Relaxed surfaces of Ti2NbSn (Fm-3m)

Miller indices refer to the conventional cell with roughly a = 6.5 Å. A slab's termination, or an adsorbate's site, needn't be the most stable one. Unless it was free, the lattice is the bulk crystal's, which may come from another functional.

A (110) slab (7 Nb, 7 Sn and 14 Ti atoms), relaxed in PBEsol:
28
Lattice="4.6084 0 0 0 6.5172 0 0 0 28.6051" pbc="T T F"
Sn 0 0 7.29
Ti 2.304 1.703 7.459
Nb 0 3.259 7.496
Ti 2.304 4.814 7.459
Ti 0 1.643 9.649
Ti 0 4.875 9.649
Nb 2.304 0 9.676
Sn 2.304 3.259 9.781
Sn 0 0 11.958
Ti 2.304 1.611 12.018
Nb 0 3.259 12.016
Ti 2.304 4.906 12.018
Nb 2.304 0 14.303
Ti 0 1.613 14.303
Sn 2.304 3.259 14.303
Ti 0 4.904 14.303
Sn 0 0 16.647
Ti 2.304 1.611 16.587
Nb 0 3.259 16.589
Ti 2.304 4.906 16.587
Sn 2.304 3.259 18.824
Nb 2.304 0 18.929
Ti 0 1.643 18.956
Ti 0 4.875 18.956
Ti 2.304 1.703 21.146
Nb 0 3.259 21.109
Ti 2.304 4.814 21.146
Sn 0 0 21.315

A (331) slab (14 Nb, 14 Sn and 28 Ti atoms), relaxed in PBEsol:
56
Lattice="9.2167 0 0 2.3042 10.0437 0 0 0 25.246" pbc="T T F"
Sn 2.303 9.977 7.506
Ti 4.677 8.419 7.883
Ti 9.135 8.446 7.883
Nb 6.903 6.904 8.309
Nb 2.301 6.97 8.306
Ti 4.624 5.411 8.566
Ti 9.198 5.409 8.567
Sn 6.901 3.674 8.763
Sn 2.311 3.761 8.784
Ti 4.591 2.083 9.228
Ti 9.23 2.159 9.242
Nb 2.268 0.559 9.651
Nb 6.947 0.553 9.652
Ti 6.905 9.092 9.88
Ti 2.312 9.005 10.094
Sn 4.623 7.451 10.482
Sn 9.203 7.462 10.475
Ti 6.913 5.81 10.692
Ti 2.303 5.831 10.765
Nb 4.61 4.19 11.086
Nb 9.213 4.214 11.089
Ti 2.306 2.63 11.447
Ti 6.908 2.6 11.431
Sn 4.602 1.074 11.876
Sn 9.222 1.102 11.939
Ti 4.601 9.578 12.267
Ti 9.223 9.576 12.273
Nb 6.911 7.938 12.585
Nb 2.306 7.92 12.661
Ti 4.615 6.281 12.979
Ti 9.21 6.282 12.973
Sn 6.908 4.713 13.307
Sn 2.31 4.741 13.37
Ti 4.607 3.185 13.799
Ti 9.221 3.215 13.815
Nb 2.302 1.625 14.16
Nb 6.916 1.601 14.157
Ti 6.913 10.028 14.481
Ti 9.216 0.004 14.554
Sn 4.594 8.408 14.764
Sn 9.23 8.397 14.771
Ti 6.904 6.853 15.152
Ti 2.312 6.766 15.366
Nb 4.645 5.256 15.595
Nb 9.182 5.262 15.595
Ti 2.321 3.732 16.018
Ti 6.9 3.655 16.004
Sn 4.601 2.054 16.462
Sn 9.229 2.141 16.483
Ti 2.288 0.404 16.68
Ti 6.931 0.405 16.679
Nb 6.916 8.888 16.94
Nb 2.314 8.955 16.937
Ti 4.54 7.439 17.363
Ti 9.299 7.413 17.363
Sn 6.914 5.882 17.74

A (111) slab (8 Nb, 8 Sn and 16 Ti atoms), relaxed in PBEsol:
32
Lattice="4.6084 0 0 0 7.9819 0 0 0 29.8308" pbc="T T F"
Sn 0 0.079 7.531
Ti 0 2.845 8.329
Ti 2.304 6.565 8.291
Nb 2.304 1.315 9.281
Nb 0 5.412 9.371
Ti 2.304 3.98 9.97
Ti 0 0.019 10.288
Sn 0 2.709 11.118
Sn 2.304 6.622 11.144
Ti 2.304 1.34 12.086
Ti 0 5.337 12.127
Nb 2.304 3.996 13.027
Nb 0 0.005 13.058
Ti 0 2.671 13.942
Ti 2.304 6.64 13.968
Sn 2.304 1.344 14.898
Sn 0 5.308 14.933
Ti 0 0.012 15.863
Ti 2.304 3.981 15.889
Nb 0 2.656 16.804
Nb 2.304 6.647 16.773
Ti 2.304 1.315 17.704
Ti 0 5.312 17.745
Sn 0 0.029 18.687
Sn 2.304 3.943 18.713
Ti 2.304 6.632 19.543
Ti 0 2.671 19.861
Nb 2.304 1.239 20.46
Nb 0 5.337 20.55
Ti 0 0.086 21.54
Ti 2.304 3.807 21.502
Sn 2.304 6.572 22.3

A (210) slab (14 Nb, 14 Sn and 28 Ti atoms), relaxed in PBEsol:
56
Lattice="6.5172 0 0 0 14.5729 0 0 0 24.981" pbc="T T F"
Ti 1.692 2.236 7.602
Ti 4.826 2.236 7.602
Sn 0 0.01 8.018
Nb 3.259 0.268 8.181
Sn 3.259 7.28 8.193
Nb 0 7.24 8.362
Ti 1.559 5.122 8.831
Ti 4.958 5.122 8.831
Ti 1.716 12.433 8.838
Ti 4.801 12.433 8.838
Sn 0 10.241 9.335
Nb 3.259 10.314 9.508
Nb 0 2.897 9.592
Sn 3.259 3.011 9.755
Ti 1.647 0.729 10.277
Ti 4.87 0.729 10.277
Ti 1.589 8.083 10.283
Ti 4.928 8.083 10.283
Nb 0 13.112 10.947
Nb 3.259 5.848 11.069
Sn 0 5.903 11.08
Sn 3.259 13.09 11.071
Ti 1.6 10.89 11.658
Ti 4.917 10.89 11.658
Ti 1.571 3.696 11.818
Ti 4.946 3.696 11.818
Sn 0 1.457 12.491
Nb 3.259 1.457 12.491
Nb 0 8.744 12.491
Sn 3.259 8.744 12.491
Ti 1.571 13.791 13.163
Ti 4.946 13.791 13.163
Ti 1.6 6.597 13.323
Ti 4.917 6.597 13.323
Sn 3.259 4.397 13.91
Sn 0 11.585 13.901
Nb 3.259 11.639 13.912
Nb 0 4.375 14.034
Ti 1.647 2.186 14.704
Ti 4.87 2.186 14.704
Ti 1.589 9.404 14.698
Ti 4.928 9.404 14.698
Sn 3.259 14.476 15.226
Nb 0 0.018 15.389
Nb 3.259 7.174 15.473
Sn 0 7.246 15.646
Ti 1.716 5.054 16.143
Ti 4.801 5.054 16.143
Ti 1.559 12.366 16.15
Ti 4.958 12.366 16.15
Nb 0 10.247 16.619
Nb 3.259 2.646 16.8
Sn 3.259 10.207 16.788
Sn 0 2.905 16.963
Ti 1.692 0.679 17.379
Ti 4.826 0.679 17.379
